Relaxed crystal structures

Cs3LaThSnS6 (P6322), relaxed in r2SCAN+rVV10:
{"group": "P6_322", "cell": {"a": 7.387, "c": 15.962}, "sites": [["Cs", "6g", 0.3348, 0, 0], ["La", "2b", 0, 0, 0.25], ["Th", "2c", "1/3", "2/3", 0.25], ["Sn", "2d", "1/3", "2/3", 0.75], ["S", "12i", 0.0151, 0.3434, 0.3444]]}

Sn3Ta2NbS6 (P63), relaxed in r2SCAN+rVV10:
{"group": "P6_3", "cell": {"a": 5.744, "c": 17.248}, "sites": [["Ta", "2a", 0, 0, 0.25], ["Ta", "2b", "1/3", "2/3", 0.25], ["Nb", "2b", "1/3", "2/3", 0.7502], ["Sn", "6c", 0.3329, 0, 0.4956], ["S", "6c", 0.3316, 0.9983, 0.3404], ["S", "6c", 0.3311, 0.9978, 0.1598]]}

Ti2Sn3TaSe3S3 (P63), relaxed in r2SCAN+rVV10:
{"group": "P6_3", "cell": {"a": 5.911, "c": 17.652}, "sites": [["Ti", "2a", 0, 0, 0.25], ["Ti", "2b", "1/3", "2/3", 0.25], ["Ta", "2b", "1/3", "2/3", 0.7499], ["Sn", "6c", 0.3341, -0.0002, 0.4889], ["S", "6c", 0.3315, 0.9983, 0.3321], ["Se", "6c", 0.3293, 0.3333, 0.1584]]}

Sn3Ta2NbSe6 (P63), relaxed in r2SCAN+rVV10:
{"group": "P6_3", "cell": {"a": 5.928, "c": 18.156}, "sites": [["Ta", "2a", 0, 0, 0.25], ["Ta", "2b", "1/3", "2/3", 0.25], ["Nb", "2b", "1/3", "2/3", 0.7501], ["Sn", "6c", 0.333, -0.0001, 0.4958], ["Se", "6c", 0.3322, 0.9989, 0.3416], ["Se", "6c", 0.3317, 0.9984, 0.1581]]}

Ba3TiSnS7 (P63), relaxed in r2SCAN+rVV10:
{"group": "P6_3", "cell": {"a": 11.236, "c": 6.203}, "sites": [["Ti", "2a", 0, 0, 0.315], ["Ba", "6c", 0.1313, 0.3817, 0.0467], ["Sn", "2b", "1/3", "2/3", 0.6211], ["S", "2b", "1/3", "2/3", 0.242], ["S", "6c", 0.1092, 0.5963, 0.7613], ["S", "6c", 0.067, 0.1966, 0.5171]]}

KHgSnNb3S6 (P63), relaxed in r2SCAN+rVV10:
{"group": "P6_3", "cell": {"a": 5.84, "c": 16.979}, "sites": [["K", "2a", 0, 0, 0.502], ["Hg", "2b", "1/3", "2/3", 0.498], ["Sn", "2b", "1/3", "2/3", 0.9305], ["Nb", "6c", 0.3339, 0.3346, 0.2337], ["S", "6c", 0.3341, 0.0043, 0.327], ["S", "6c", 0.3347, -0.0001, 0.143]]}

Sn3Ta2NbSe3S3 (P63), relaxed in r2SCAN+rVV10:
{"group": "P6_3", "cell": {"a": 5.833, "c": 18.126}, "sites": [["Ta", "2a", 0, 0, 0.25], ["Ta", "2b", "1/3", "2/3", 0.25], ["Nb", "2b", "1/3", "2/3", 0.7497], ["Sn", "6c", 0.3326, -0.0003, 0.488], ["S", "6c", 0.3305, 0.9972, 0.3347], ["Se", "6c", 0.3317, 0.3333, 0.1556]]}

Ba3HfSnSe4S3 (P63), relaxed in r2SCAN+rVV10:
{"group": "P6_3", "cell": {"a": 11.457, "c": 6.515}, "sites": [["Hf", "2a", 0, 0, 0.285], ["Ba", "6c", 0.1405, 0.3787, 0.0735], ["Sn", "2b", "1/3", "2/3", 0.6517], ["Se", "2b", "1/3", "2/3", 0.2707], ["Se", "6c", 0.0988, 0.5841, 0.7906], ["S", "6c", 0.0736, 0.1987, 0.5225]]}

Ba3TiSnS7 (P63), relaxed in r2SCAN:
{"group": "P6_3", "cell": {"a": 11.319, "c": 6.265}, "sites": [["Ti", "2a", 0, 0, 0.315], ["Ba", "6c", 0.1296, 0.3824, 0.052], ["Sn", "2b", "1/3", "2/3", 0.6271], ["S", "2b", "1/3", "2/3", 0.2509], ["S", "6c", 0.1118, 0.5993, 0.7685], ["S", "6c", 0.0657, 0.1948, 0.5142]]}
